Relaxed point defects in NbBiK2O6 (R-3)

Each is one defect in a periodic cell, named by the atoms that it adds and removes. Nearby atoms may have rearranged, and its site needn't be the most stable one. Unless it was free, the lattice is the bulk crystal's, which may come from another functional.

O in place of one K atom (Bi6K11Nb6O37, charge +1), loosely relaxed in r2SCAN:
60
Lattice="-8.3487 -4.8201 0 -8.3487 4.8201 0 0 3.2134 -12.0211" pbc="T T T"
Nb -11.107 0.087 -11.903
Nb -5.605 -0.016 -11.806
Nb -8.107 4.72 -11.678
O -9.479 0.405 -10.986
O -12.229 1.315 -10.971
O -3.327 3.243 -10.957
O -6.794 1.161 -10.888
O -14.271 3.176 -10.902
O -6.444 5.12 -10.903
O -12.34 5.381 -10.886
O -8.691 3.119 -10.803
O -8.961 5.811 -9.943
K -5.615 3.057 -9.47
K -11.12 3.335 -9.522
O -8.242 6.732 -9.176
K -8.519 1.258 -8.718
K -13.936 1.686 -8.714
K -2.739 1.803 -8.65
O -8.008 6.38 -7.607
O -10.045 -1.164 -7.3
O -7.214 -0.397 -7.337
O -7.294 3.321 -7.292
O -4.919 1.629 -7.201
O -10.585 1.691 -7.16
O -12.839 3.422 -7.151
O -10.228 4.534 -7.218
O -4.567 4.528 -7.233
Bi -8.432 4.693 -6.218
Bi -8.411 -1.53 -6.065
Bi -5.595 0.002 -6.072
Bi -11.207 0.042 -6.037
Bi -5.601 3.195 -5.951
Bi -11.202 3.216 -5.843
O -0.539 1.555 -5.047
O -6.76 4.605 -4.925
O -6.74 -1.269 -4.813
O -9.546 -0.343 -4.758
O -6.257 1.576 -4.795
O -12.276 -1.26 -4.743
O -3.987 -0.261 -4.7
O -9.444 3.56 -4.748
O -11.71 1.574 -4.647
K -14.015 1.642 -3.455
K -2.659 1.661 -3.507
K -8.429 1.564 -3.368
K -5.558 0.126 -2.509
K -8.318 4.803 -2.47
K -11.187 0.037 -2.428
O -4.459 -2.016 -1.279
O -13.539 0.089 -1.251
O -2.424 0.094 -1.271
O -4.298 2.161 -1.289
O -7.154 -2.786 -1.199
O -9.946 -1.978 -1.239
O -7.837 0.092 -1.096
O -7.19 2.768 -1.108
O -9.845 2.234 -0.428
Nb -13.857 -1.548 -0.298
Nb -3.01 -1.432 -0.252
Nb -8.332 -1.623 -0.24

O in place of one K atom (Bi6K11Nb6O37, charge +3), loosely relaxed in r2SCAN:
60
Lattice="-8.3487 -4.8201 0 -8.3487 4.8201 0 0 3.2134 -12.0211" pbc="T T T"
Nb -2.877 4.798 -11.81
Nb -8.327 5.226 -11.839
Nb -5.481 0.001 -11.702
O -8.74 3.246 -11.332
O -9.473 0.301 -10.855
O -3.304 3.207 -10.856
O -6.796 1.134 -10.849
O -12.31 1.217 -10.826
O -14.252 3.207 -10.776
O -12.233 5.32 -10.801
O -6.748 5.405 -10.8
O -9.536 6.207 -10.81
K -5.685 3.246 -9.636
K -11.091 3.255 -9.595
K -8.235 -1.592 -9.463
K -13.93 1.62 -8.605
K -2.825 1.784 -8.557
K -8.351 1.506 -8.547
O -4.594 4.408 -7.357
O -10.649 1.645 -7.336
O -12.73 3.454 -7.274
O -7.286 3.524 -7.321
O -10.132 4.543 -7.317
O -7.208 -0.439 -7.239
O -16.181 1.686 -7.245
O -5.009 1.639 -7.018
O -9.991 -1.266 -6.933
Bi -11.337 0.071 -6.19
Bi -8.44 4.854 -6.155
Bi -5.523 -0.141 -6.077
Bi -11.095 3.232 -5.957
Bi -5.718 3.267 -5.964
Bi -8.25 -1.635 -5.821
O -8.821 0.328 -4.894
O -6.66 1.396 -4.857
O -9.358 3.453 -4.885
O -6.472 -1.483 -4.756
O -12.319 -1.211 -4.784
O -3.906 -0.259 -4.762
O -11.701 1.564 -4.793
O -6.763 4.629 -4.84
O -0.66 1.587 -4.739
O -7.843 0.949 -4.092
K -2.888 1.662 -3.361
K -13.851 1.427 -3.274
K -8.547 4.52 -2.618
K -10.759 0.177 -2.536
K -5.775 0.027 -2.423
O -10.018 -2.09 -1.156
O -2.463 0.086 -1.179
O -9.908 2.215 -1.153
O -7.218 -3.097 -1.146
O -4.512 -1.987 -1.101
O -4.437 1.979 -1.096
O -7.177 2.948 -1.107
O -13.242 0.063 -1.036
O -7.972 -0.025 -0.628
Nb -8.383 -2.024 -0.19
Nb -13.826 -1.519 -0.162
Nb -2.865 -1.531 -0.237

O in place of one K atom (Bi6K11Nb6O37, charge -1), loosely relaxed in r2SCAN:
60
Lattice="-8.3487 -4.8201 0 -8.3487 4.8201 0 0 3.2134 -12.0211" pbc="T T T"
Nb -11.112 0.037 -11.82
Nb -5.533 -0.001 -11.806
Nb -8.259 4.775 -11.739
O -3.337 3.213 -10.966
O -9.236 6.573 -10.989
O -9.477 0.394 -10.916
O -6.716 1.156 -10.857
O -12.255 1.264 -10.911
O -14.243 3.181 -10.903
O -6.564 5.165 -10.945
O -12.238 5.326 -10.901
O -8.642 3.038 -10.818
O -9.369 5.307 -10.189
K -5.62 3.165 -9.498
K -11.103 3.277 -9.509
K -8.405 1.326 -8.689
K -14.136 1.758 -8.709
K -2.63 1.836 -8.678
O -9.996 -1.231 -7.175
O -7.257 -0.305 -7.165
O -12.893 -0.222 -7.217
O -16.146 1.679 -7.173
O -10.524 1.714 -7.179
O -4.914 1.671 -7.197
O -7.291 3.439 -7.207
O -12.82 3.46 -7.151
O -10.157 4.618 -7.153
Bi -8.378 4.85 -6.06
Bi -5.565 0.037 -6.025
Bi -11.153 0.063 -6.04
Bi -8.358 -1.567 -5.873
Bi -5.588 3.248 -5.936
Bi -11.145 3.257 -5.87
O -12.234 -1.229 -4.752
O -6.718 4.57 -4.766
O -8.913 -3.224 -4.706
O -6.659 -1.212 -4.681
O -9.513 -0.249 -4.701
O -3.936 -0.25 -4.694
O -11.696 1.611 -4.694
O -6.151 1.619 -4.737
O -9.424 3.574 -4.715
K -13.937 1.635 -3.402
K -2.778 1.67 -3.397
K -8.364 1.638 -3.336
K -11.119 0.024 -2.418
K -5.573 0.051 -2.432
K -8.307 4.883 -2.421
O -7.088 -2.753 -1.171
O -9.944 -2.027 -1.186
O -4.397 -2.023 -1.243
O -2.336 0.046 -1.231
O -13.487 0.066 -1.234
O -4.326 2.088 -1.223
O -7.188 2.815 -1.17
O -7.885 0.072 -1.12
O -9.954 1.952 -0.96
Nb -2.83 -1.541 -0.284
Nb -5.543 3.247 -0.287
Nb -8.324 -1.617 -0.2

O in place of one K atom (Bi6K11Nb6O37, charge -3), loosely relaxed in r2SCAN:
60
Lattice="-8.3487 -4.8201 0 -8.3487 4.8201 0 0 3.2134 -12.0211" pbc="T T T"
Nb -2.817 4.769 -11.865
Nb -5.581 -0.041 -11.845
Nb -8.351 4.759 -11.83
O -9.513 0.355 -11.027
O -6.77 1.185 -10.958
O -3.317 3.144 -10.963
O -12.317 1.177 -10.922
O -14.276 3.144 -10.93
O -8.845 3.103 -10.95
O -6.678 5.104 -10.947
O -12.304 5.25 -10.911
O -9.609 5.88 -10.935
K -11.155 3.25 -9.526
K -5.574 3.016 -9.39
O -8.058 -2.008 -8.846
K -8.524 0.92 -8.743
K -14.053 1.674 -8.717
K -2.343 1.876 -8.698
O -16.329 2.142 -7.602
O -10.232 4.51 -7.378
O -10.656 1.674 -7.296
O -7.158 3.11 -7.233
O -10.084 -1.121 -7.132
O -12.997 -0.22 -7.148
O -12.953 3.408 -7.098
O -4.661 1.617 -7.009
O -7.341 0.139 -6.772
Bi -8.286 4.836 -6.279
Bi -11.239 0.104 -6.016
Bi -11.118 3.265 -5.988
Bi -5.509 0.028 -5.876
Bi -5.587 3.164 -5.856
Bi -8.392 -1.452 -5.777
O -9.387 3.556 -4.908
O -8.88 -3.185 -4.729
O -12.257 -1.146 -4.667
O -11.729 1.677 -4.73
O -6.752 4.356 -4.659
O -6.61 -1.227 -4.559
O -3.831 -0.337 -4.648
O -9.594 -0.183 -4.624
O -5.878 1.576 -4.492
K -13.972 1.493 -3.481
K -8.255 1.696 -3.503
K -2.81 1.687 -3.492
K -8.423 4.813 -2.605
K -11.153 0.056 -2.48
K -5.509 -0.085 -2.397
O -10.011 -2.059 -1.265
O -9.906 2.021 -1.257
O -7.16 -2.835 -1.24
O -4.387 -2.173 -1.236
O -13.514 -0.014 -1.241
O -7.928 0.005 -1.23
O -2.391 -0.019 -1.234
O -4.386 2.01 -1.221
O -7.241 2.79 -1.166
Nb -8.379 -1.648 -0.331
Nb -11.13 3.156 -0.291
Nb -5.584 3.192 -0.279

O in place of one K atom (Bi6K11Nb6O37, charge +2, atomic moments summing to 0.9 μB), loosely relaxed in r2SCAN:
60
Lattice="-8.3487 -4.8201 0 -8.3487 4.8201 0 0 3.2134 -12.0211" pbc="T T T"
Nb -11.12 0.09 -11.925
Nb -5.605 -0.028 -11.793
Nb -8.095 4.664 -11.827
O -9.476 0.38 -10.99
O -12.242 1.302 -10.975
O -3.329 3.234 -10.956
O -6.492 5.142 -10.953
O -6.795 1.164 -10.88
O -8.708 3.131 -10.854
O -14.312 3.163 -10.907
O -12.329 5.37 -10.882
O -8.839 5.564 -9.623
K -5.63 3.096 -9.518
K -11.086 3.322 -9.527
O -8.193 6.577 -9.07
K -8.485 1.279 -8.711
K -13.829 1.671 -8.746
K -2.793 1.814 -8.633
O -7.996 6.405 -7.691
O -7.23 -0.416 -7.302
O -4.968 1.633 -7.26
O -7.306 3.364 -7.33
O -4.554 4.51 -7.285
O -10.022 -1.2 -7.238
O -12.851 3.423 -7.156
O -10.24 4.566 -7.189
O -10.565 1.694 -7.147
Bi -8.452 4.65 -6.183
Bi -5.585 0.024 -6.082
Bi -11.234 0.045 -6.045
Bi -5.606 3.201 -5.992
Bi -8.416 -1.427 -5.939
Bi -11.225 3.222 -5.838
O -0.498 1.57 -5.088
O -6.761 4.608 -4.942
O -12.292 -1.263 -4.772
O -6.271 1.599 -4.837
O -6.727 -1.199 -4.744
O -9.601 -0.284 -4.692
O -3.973 -0.212 -4.729
O -11.789 1.578 -4.684
O -9.471 3.552 -4.722
K -2.641 1.695 -3.523
K -14.052 1.632 -3.434
K -8.388 1.593 -3.378
K -5.513 0.152 -2.526
K -8.354 4.802 -2.456
K -11.186 0.078 -2.413
O -4.473 -2.016 -1.273
O -2.464 0.101 -1.286
O -4.278 2.182 -1.303
O -7.163 -2.815 -1.178
O -9.95 -1.982 -1.235
O -13.533 0.104 -1.234
O -7.815 0.062 -1.154
O -7.15 2.743 -1.207
O -9.797 2.301 -0.374
Nb -3.032 -1.42 -0.255
Nb -5.516 3.271 -0.32
Nb -8.338 -1.667 -0.219

O in place of one K atom (Bi6K11Nb6O37, charge +4, atomic moments summing to 0.9 μB), loosely relaxed in r2SCAN:
60
Lattice="-8.3487 -4.8201 0 -8.3487 4.8201 0 0 3.2134 -12.0211" pbc="T T T"
Nb -8.332 5.216 -11.872
Nb -2.867 4.788 -11.835
Nb -5.472 -0.01 -11.725
O -8.731 3.238 -11.341
O -9.469 0.286 -10.874
O -6.792 1.114 -10.86
O -3.3 3.201 -10.874
O -12.306 1.205 -10.848
O -14.225 3.194 -10.788
O -12.232 5.316 -10.811
O -6.754 5.417 -10.828
O -9.541 6.197 -10.836
K -5.69 3.243 -9.707
K -11.12 3.26 -9.602
K -8.202 -1.611 -9.539
K -13.904 1.586 -8.676
K -8.381 1.502 -8.644
K -2.822 1.792 -8.592
O -4.574 4.38 -7.399
O -10.594 1.652 -7.277
O -7.304 3.43 -7.297
O -10.185 4.537 -7.273
O -7.808 6.442 -7.301
O -7.266 -0.387 -7.208
O -12.781 3.357 -7.195
O -4.989 1.598 -6.975
O -9.983 -1.25 -6.892
Bi -11.364 0.087 -6.195
Bi -8.446 4.804 -6.174
Bi -5.544 -0.168 -6.069
Bi -5.688 3.279 -5.986
Bi -8.231 -1.732 -5.909
Bi -11.115 3.214 -5.898
O -6.752 4.643 -4.882
O -12.305 -1.217 -4.805
O -0.66 1.568 -4.776
O -9.378 3.483 -4.832
O -6.59 -1.394 -4.699
O -3.972 -0.299 -4.714
O -11.655 1.529 -4.735
O -6.605 1.461 -4.717
O -8.7 0.482 -4.638
O -7.876 1.33 -4.079
K -2.882 1.649 -3.365
K -13.866 1.457 -3.276
K -8.525 4.562 -2.593
K -10.863 0.153 -2.424
K -5.743 0.029 -2.338
O -7.205 -3.091 -1.164
O -10.002 -2.112 -1.186
O -2.476 0.072 -1.205
O -9.895 2.217 -1.188
O -7.167 2.919 -1.153
O -4.49 -2.014 -1.124
O -13.27 0.059 -1.067
O -4.416 1.993 -1.131
O -7.97 -0.029 -0.636
Nb -8.377 -2.027 -0.21
Nb -13.829 -1.528 -0.183
Nb -2.852 -1.538 -0.248

O in place of one K atom (Bi6K11Nb6O37, charge -2, atomic moments summing to 0.8 μB), loosely relaxed in r2SCAN:
60
Lattice="-8.3487 -4.8201 0 -8.3487 4.8201 0 0 3.2134 -12.0211" pbc="T T T"
Nb -11.138 -0.014 -11.86
Nb -5.582 -0.011 -11.831
Nb -8.349 4.81 -11.818
O -9.508 0.417 -10.969
O -3.305 3.183 -10.965
O -6.66 5.143 -10.956
O -12.302 1.215 -10.934
O -6.763 1.228 -10.94
O -14.289 3.173 -10.909
O -8.827 3.155 -10.925
O -12.298 5.288 -10.903
O -9.592 5.961 -10.936
K -11.17 3.26 -9.569
K -5.553 3.111 -9.491
K -13.915 1.588 -8.773
K -8.43 1.352 -8.732
K -2.53 1.808 -8.717
O -8.138 6.963 -8.606
O -10.255 4.484 -7.351
O -10.612 1.63 -7.272
O -15.977 1.992 -7.341
O -7.18 3.248 -7.262
O -12.934 3.381 -7.181
O -4.561 4.525 -7.23
O -10.052 -1.315 -7.063
O -4.786 1.612 -7.147
O -7.378 -0.064 -6.969
Bi -8.366 4.806 -6.168
Bi -11.215 0.043 -6.042
Bi -5.538 0.006 -6.01
Bi -11.173 3.235 -5.978
Bi -5.579 3.178 -5.915
Bi -8.406 -1.441 -5.726
O -11.818 1.619 -4.787
O -9.485 3.545 -4.808
O -12.23 -1.232 -4.721
O -3.897 -0.299 -4.73
O -9.567 -0.098 -4.651
O -6.01 1.55 -4.656
O -6.73 4.379 -4.696
O -8.831 -3.123 -4.646
O -6.612 -1.234 -4.646
K -2.798 1.632 -3.46
K -14.013 1.525 -3.443
K -8.263 1.737 -3.422
K -11.166 0.047 -2.467
K -8.401 4.831 -2.512
K -5.532 -0.039 -2.424
O -9.986 -2.058 -1.25
O -7.151 -2.798 -1.214
O -4.399 -2.134 -1.23
O -13.52 0.024 -1.227
O -7.935 0.039 -1.213
O -2.385 0.013 -1.232
O -9.915 2.036 -1.245
O -4.372 2.047 -1.23
O -7.234 2.816 -1.165
Nb -8.369 -1.612 -0.297
Nb -11.132 3.189 -0.29
Nb -5.573 3.219 -0.276

O in place of one Nb atom (Bi6K12Nb5O37, charge +1, atomic moments summing to 1.7 μB), loosely relaxed in r2SCAN:
60
Lattice="-8.3487 -4.8201 0 -8.3487 4.8201 0 0 3.2134 -12.0211" pbc="T T T"
Nb -8.57 4.8 -11.761
Nb -11.068 -0.056 -11.715
Nb -13.64 4.742 -11.702
O -6.68 5.192 -11.134
O -6.565 0.987 -10.96
O -3.42 3.08 -10.992
O -9.466 6.302 -11.004
O -11.994 5.125 -10.881
O -12.412 1.029 -10.802
O -14.012 3.055 -10.77
O -9.662 0.219 -10.664
O -8.918 3.504 -10.594
K -5.656 3.179 -9.567
K -8.121 -1.549 -9.529
K -11.209 3.031 -9.407
K -8.328 1.575 -8.743
K -2.693 1.632 -8.663
K -13.923 1.535 -8.545
O -9.941 -1.326 -7.254
O -16.129 1.63 -7.251
O -4.943 1.609 -7.259
O -7.209 3.463 -7.257
O -4.449 4.451 -7.292
O -7.247 -0.328 -7.233
O -10.456 1.653 -7.174
O -12.783 3.402 -7.158
O -10.097 4.525 -7.166
Bi -11.104 -0.021 -6.099
Bi -5.537 -0.011 -6.061
Bi -8.327 4.799 -6.074
Bi -5.536 3.193 -5.961
Bi -8.322 -1.616 -5.92
Bi -11.113 3.197 -5.856
O -12.176 -1.316 -4.804
O -6.116 1.573 -4.766
O -6.648 4.536 -4.798
O -8.796 -3.273 -4.719
O -6.661 -1.204 -4.71
O -9.516 -0.363 -4.735
O -3.922 -0.306 -4.699
O -11.702 1.525 -4.745
O -9.385 3.544 -4.706
K -8.373 1.511 -3.477
K -2.677 1.608 -3.464
K -13.943 1.68 -3.462
K -11.295 0.004 -2.516
K -5.554 0.143 -2.388
K -8.197 4.699 -2.439
O -7.693 -2.351 -1.26
O -4.089 2.375 -1.265
O -8.249 -0.162 -1.228
O -13.819 0.106 -1.211
O -2.267 0.08 -1.199
O -9.959 1.963 -1.186
O -7.035 2.452 -1.152
O -4.436 -2.076 -1.149
O -10.009 -1.861 -1.095
O -8.544 -1.484 -0.766
Nb -11.116 3.292 -0.3
Nb -13.764 -1.588 -0.195

O in place of one Nb atom (Bi6K12Nb5O37, charge -1), loosely relaxed in r2SCAN:
60
Lattice="-8.3487 -4.8201 0 -8.3487 4.8201 0 0 3.2134 -12.0211" pbc="T T T"
Nb -8.395 4.798 -11.779
Nb -11.137 -0.078 -11.711
Nb -13.691 4.793 -11.68
O -9.495 6.302 -11.066
O -3.476 3.072 -11.01
O -11.957 5.068 -10.946
O -6.751 5.394 -10.883
O -12.453 1.018 -10.817
O -14.059 3.095 -10.788
O -6.444 1.004 -10.697
O -9.756 0.206 -10.594
O -8.828 3.536 -10.571
K -8.122 -1.591 -9.628
K -5.702 3.294 -9.615
K -11.16 2.976 -9.534
K -8.319 1.56 -8.816
K -2.717 1.614 -8.769
K -13.917 1.56 -8.619
O -16.116 1.625 -7.266
O -4.48 4.484 -7.257
O -9.987 -1.369 -7.244
O -7.266 -0.32 -7.247
O -10.467 1.639 -7.183
O -4.914 1.627 -7.239
O -12.78 3.414 -7.19
O -7.226 3.42 -7.24
O -10.107 4.522 -7.195
Bi -11.115 -0.028 -6.083
Bi -5.543 -0.013 -6.081
Bi -8.337 4.791 -6.097
Bi -8.333 -1.624 -5.944
Bi -11.123 3.195 -5.878
Bi -5.548 3.196 -5.943
O -12.182 -1.32 -4.779
O -6.639 -1.258 -4.762
O -9.499 -0.345 -4.754
O -0.509 1.538 -4.768
O -6.141 1.557 -4.78
O -6.658 4.565 -4.81
O -3.916 -0.288 -4.729
O -11.718 1.528 -4.746
O -9.387 3.525 -4.741
K -8.372 1.521 -3.414
K -2.677 1.609 -3.389
K -13.969 1.681 -3.37
K -11.26 -0.027 -2.375
K -8.224 4.712 -2.379
K -5.579 0.128 -2.299
O -7.615 -2.444 -1.329
O -9.924 2.021 -1.265
O -4.157 2.323 -1.259
O -7.039 2.511 -1.291
O -4.452 -2.076 -1.158
O -13.864 0.111 -1.215
O -2.3 0.089 -1.204
O -9.821 -1.906 -1.097
O -8.052 0.026 -1.135
O -8.467 -1.654 -0.652
Nb -11.076 3.236 -0.331
Nb -5.558 3.205 -0.242

O in place of one Nb atom (Bi6K12Nb5O37, charge -3), loosely relaxed in r2SCAN:
60
Lattice="-8.3487 -4.8201 0 -8.3487 4.8201 0 0 3.2134 -12.0211" pbc="T T T"
Nb -5.569 0.005 -11.879
Nb -11.129 -0.092 -11.675
Nb -8.423 4.902 -11.698
O -11.934 5.008 -11.164
O -14.314 3.107 -11.01
O -3.49 3.056 -10.937
O -6.739 5.371 -10.861
O -9.481 6.302 -10.908
O -12.461 1.078 -10.835
O -9.79 0.246 -10.498
O -6.238 1.057 -10.541
O -8.743 3.594 -10.485
K -11.1 2.991 -9.744
K -8.164 -1.533 -9.622
K -5.7 3.365 -9.588
K -8.248 1.6 -8.879
K -2.857 1.512 -8.837
K -13.912 1.671 -8.734
O -10.009 -1.43 -7.253
O -10.483 1.654 -7.294
O -12.788 3.493 -7.258
O -7.288 -0.29 -7.215
O -16.026 1.637 -7.205
O -4.932 1.66 -7.205
O -7.233 3.423 -7.187
O -10.065 4.556 -7.245
O -4.545 4.551 -7.239
Bi -11.11 -0.008 -6.158
Bi -5.553 0.011 -6.056
Bi -8.342 4.814 -6.069
Bi -11.112 3.217 -5.981
Bi -8.341 -1.618 -5.928
Bi -5.549 3.21 -5.901
O -12.141 -1.294 -4.8
O -6.627 -1.289 -4.751
O -3.883 -0.28 -4.786
O -9.465 -0.238 -4.825
O -11.706 1.559 -4.847
O -0.592 1.562 -4.759
O -9.41 3.515 -4.783
O -6.13 1.563 -4.73
O -6.693 4.545 -4.748
K -13.847 1.594 -3.373
K -8.359 1.624 -3.39
K -2.798 1.579 -3.257
K -11.08 0.214 -2.436
K -8.183 4.792 -2.215
K -6.009 -0.143 -2.074
O -4.331 -1.953 -1.314
O -13.359 -0.193 -1.332
O -9.814 2.235 -1.256
O -7.09 2.474 -1.266
O -6.826 -2.921 -1.184
O -4.337 1.841 -1.171
O -8.585 -0.033 -1.129
O -2.147 0.161 -1.057
O -10.228 -1.733 -0.951
O -8.875 -1.332 -0.574
Nb -5.509 3.116 -0.315
Nb -11.131 3.233 -0.281

O in place of one Nb atom (Bi6K12Nb5O37, charge -2, atomic moments summing to 0.9 μB), loosely relaxed in r2SCAN:
60
Lattice="-8.3487 -4.8201 0 -8.3487 4.8201 0 0 3.2134 -12.0211" pbc="T T T"
Nb -8.347 4.744 -11.883
Nb -5.397 0.052 -11.667
Nb -2.864 4.703 -11.683
O -9.513 6.379 -11.134
O -6.694 5.356 -11.001
O -14.203 3.14 -10.854
O -3.522 3.092 -10.922
O -11.988 5.077 -10.925
O -12.444 1.091 -10.827
O -9.83 0.241 -10.566
O -6.435 1.041 -10.555
O -8.873 3.63 -10.539
K -8.181 -1.55 -9.675
K -11.166 3.001 -9.564
K -5.756 3.353 -9.612
K -8.367 1.621 -8.86
K -2.7 1.607 -8.804
K -13.952 1.581 -8.708
O -16.121 1.641 -7.273
O -10.024 -1.382 -7.22
O -7.307 -0.278 -7.243
O -10.483 1.636 -7.195
O -4.893 1.653 -7.223
O -12.806 3.42 -7.218
O -7.243 3.419 -7.222
O -10.12 4.53 -7.215
O -4.518 4.537 -7.222
Bi -11.126 -0.018 -6.064
Bi -5.559 0.003 -6.103
Bi -8.359 4.809 -6.107
Bi -8.347 -1.612 -5.947
Bi -11.136 3.198 -5.909
Bi -5.56 3.209 -5.929
O -12.191 -1.306 -4.762
O -6.623 -1.297 -4.795
O -9.483 -0.311 -4.753
O -3.935 -0.295 -4.762
O -6.146 1.557 -4.779
O -0.569 1.554 -4.786
O -9.411 3.536 -4.767
O -6.688 4.583 -4.808
O -11.71 1.544 -4.749
K -8.353 1.594 -3.376
K -2.767 1.562 -3.406
K -13.9 1.649 -3.307
K -8.457 4.745 -2.439
K -5.572 0.179 -2.255
K -10.986 -0.248 -2.229
O -7.038 2.892 -1.363
O -10.024 2.009 -1.325
O -4.124 2.309 -1.26
O -9.529 -2.413 -1.212
O -2.471 0.06 -1.218
O -13.478 0.168 -1.196
O -7.332 -2.924 -1.07
O -4.566 -1.957 -1.072
O -7.935 0.264 -1.149
O -8.338 -2.135 -0.578
Nb -13.885 -1.519 -0.306
Nb -11.08 3.201 -0.293

O in place of one Bi atom (Bi5K12Nb6O37, charge +1), loosely relaxed in r2SCAN:
60
Lattice="-8.3487 -4.8201 0 -8.3487 4.8201 0 0 3.2134 -12.0211" pbc="T T T"
Nb -11.128 0.012 -11.775
Nb -8.351 4.813 -11.786
Nb -5.572 0.005 -11.728
O -9.555 0.551 -10.781
O -12.409 1.114 -10.803
O -6.783 1.16 -10.781
O -14.341 3.176 -10.816
O -8.672 3.194 -10.798
O -3.135 3.185 -10.801
O -12.264 5.223 -10.824
O -6.766 5.371 -10.827
O -9.583 5.956 -10.83
K -8.452 -1.625 -9.699
K -5.557 3.321 -9.688
K -11.04 3.095 -9.609
K -2.895 1.504 -8.588
K -13.936 1.777 -8.56
K -8.244 1.462 -8.537
O -8.14 6.076 -7.594
O -7.434 3.832 -7.545
O -9.707 4.381 -7.471
O -7.111 -0.774 -7.364
O -5.329 1.769 -7.337
O -9.99 -1.41 -7.214
O -12.468 3.695 -7.218
O -4.557 4.549 -7.232
O -10.422 1.592 -7.047
O -8.44 4.792 -7.019
Bi -5.562 0.058 -6.109
Bi -8.294 -1.824 -5.95
Bi -11.168 -0.09 -6.004
Bi -5.823 3.377 -5.977
Bi -11 3.219 -5.735
O -15.004 0.496 -4.927
O -6.485 1.678 -4.934
O -4.078 3.484 -4.786
O -6.689 -1.121 -4.746
O -3.994 -0.186 -4.732
O -16.229 1.073 -4.746
O -11.659 1.492 -4.667
O -9.605 -0.771 -4.646
O -9.496 3.722 -4.551
K -8.609 1.449 -3.418
K -2.531 1.571 -3.431
K -13.792 1.931 -3.209
K -5.616 0.231 -2.409
K -11.23 -0.105 -2.34
K -8.271 4.702 -2.324
O -4.279 2.134 -1.163
O -7.129 2.645 -1.188
O -7.151 -2.792 -1.098
O -9.952 -2.089 -1.124
O -7.975 0.014 -1.147
O -13.558 0.063 -1.131
O -2.337 0.051 -1.115
O -9.946 2.038 -1.146
O -4.464 -1.934 -1.041
Nb -8.343 -1.603 -0.166
Nb -11.126 3.229 -0.177
Nb -5.568 3.223 -0.187

O in place of one Bi atom (Bi5K12Nb6O37, charge +3, atomic moments summing to 1.7 μB), loosely relaxed in r2SCAN:
60
Lattice="-8.3487 -4.8201 0 -8.3487 4.8201 0 0 3.2134 -12.0211" pbc="T T T"
Nb -2.942 4.749 -11.887
Nb -5.517 -0.016 -11.829
Nb -8.352 4.858 -11.782
O -9.486 0.39 -11.106
O -3.222 3.156 -10.909
O -12.252 5.284 -10.902
O -9.579 6.036 -10.898
O -12.424 1.058 -10.812
O -6.736 1.199 -10.848
O -14.292 3.2 -10.827
O -8.678 3.197 -10.821
O -6.786 5.387 -10.79
K -8.365 -1.555 -9.676
K -5.539 3.299 -9.691
K -11.155 3.135 -9.614
K -2.756 1.798 -8.742
K -14.093 1.546 -8.486
K -8.105 1.628 -8.532
O -8.393 6.203 -7.479
O -4.918 1.478 -7.405
O -6.92 3.735 -7.353
O -10.031 4.646 -7.397
O -7.179 -0.709 -7.327
O -12.545 -0.323 -7.318
O -12.58 3.328 -7.159
O -9.944 -1.316 -7.1
O -8.764 4.997 -6.985
O -10.133 1.722 -6.913
Bi -5.504 -0.125 -6.176
Bi -5.44 3.112 -6.207
Bi -8.313 -1.738 -5.85
Bi -11.052 0.056 -5.928
Bi -10.983 3.278 -5.792
O -6.215 1.525 -5.011
O -6.536 -1.41 -4.788
O -3.831 -0.136 -4.827
O -12.475 -1.073 -4.702
O -8.241 4.805 -4.658
O -11.486 1.649 -4.562
O -9.532 -0.609 -4.549
O -8.531 -3.485 -4.39
O -9.356 4.02 -4.371
K -13.976 1.308 -3.468
K -8.346 1.585 -3.423
K -2.736 1.772 -3.419
K -5.478 -0.082 -2.48
K -11.153 0.026 -2.267
K -8.402 4.878 -1.909
O -2.574 0.024 -1.271
O -12.695 2.584 -1.254
O -7.013 -2.659 -1.201
O -13.582 0.003 -1.153
O -7.88 0.068 -1.181
O -9.852 2.081 -1.206
O -4.37 2.067 -1.193
O -7.17 2.708 -1.143
O -9.929 -2.062 -1.011
Nb -11.142 3.175 -0.293
Nb -8.167 -1.51 -0.181
Nb -5.602 3.213 -0.148

O in place of one Bi atom (Bi5K12Nb6O37, charge -1), loosely relaxed in r2SCAN:
60
Lattice="-8.3487 -4.8201 0 -8.3487 4.8201 0 0 3.2134 -12.0211" pbc="T T T"
Nb -8.346 4.815 -11.759
Nb -11.135 -0.001 -11.716
Nb -5.564 0.002 -11.748
O -9.501 0.46 -10.793
O -12.355 1.172 -10.784
O -6.762 1.184 -10.813
O -14.348 3.195 -10.817
O -8.686 3.172 -10.803
O -3.197 3.174 -10.79
O -12.29 5.269 -10.814
O -6.759 5.354 -10.798
O -9.603 5.931 -10.803
K -8.422 -1.709 -9.599
K -11.013 3.201 -9.603
K -5.62 3.326 -9.599
K -8.192 1.44 -8.458
K -3.011 1.555 -8.459
K -13.844 1.83 -8.454
O -10.571 1.717 -7.357
O -7.428 3.815 -7.383
O -9.674 4.52 -7.39
O -7.937 6.117 -7.378
O -9.926 -1.359 -7.344
O -7.102 -0.833 -7.315
O -5.525 1.747 -7.32
O -12.428 3.914 -7.314
O -4.557 4.446 -7.349
O -8.35 4.817 -6.846
Bi -11.132 0 -6.246
Bi -5.568 0.009 -6.041
Bi -10.991 3.234 -5.852
Bi -8.394 -1.745 -5.842
Bi -5.661 3.319 -5.842
O -9.424 -0.084 -4.998
O -11.913 1.52 -4.993
O -3.708 3.386 -4.992
O -6.673 -1.193 -4.705
O -3.962 -0.352 -4.713
O -6.051 1.563 -4.698
O -8.972 -3.117 -4.561
O -9.496 3.409 -4.593
O -6.561 4.537 -4.596
K -8.269 1.571 -3.372
K -2.839 1.551 -3.351
K -13.942 1.688 -3.364
K -8.347 4.797 -2.688
K -11.13 0.007 -2.622
K -5.565 0 -2.418
O -7.162 -2.813 -1.113
O -10.021 -2.006 -1.08
O -4.413 -2.039 -1.111
O -13.433 0.028 -1.106
O -7.909 0.021 -1.12
O -2.315 0.03 -1.08
O -9.936 1.994 -1.125
O -4.378 1.994 -1.082
O -7.194 2.766 -1.122
Nb -8.353 -1.615 -0.19
Nb -11.12 3.203 -0.19
Nb -5.57 3.226 -0.187
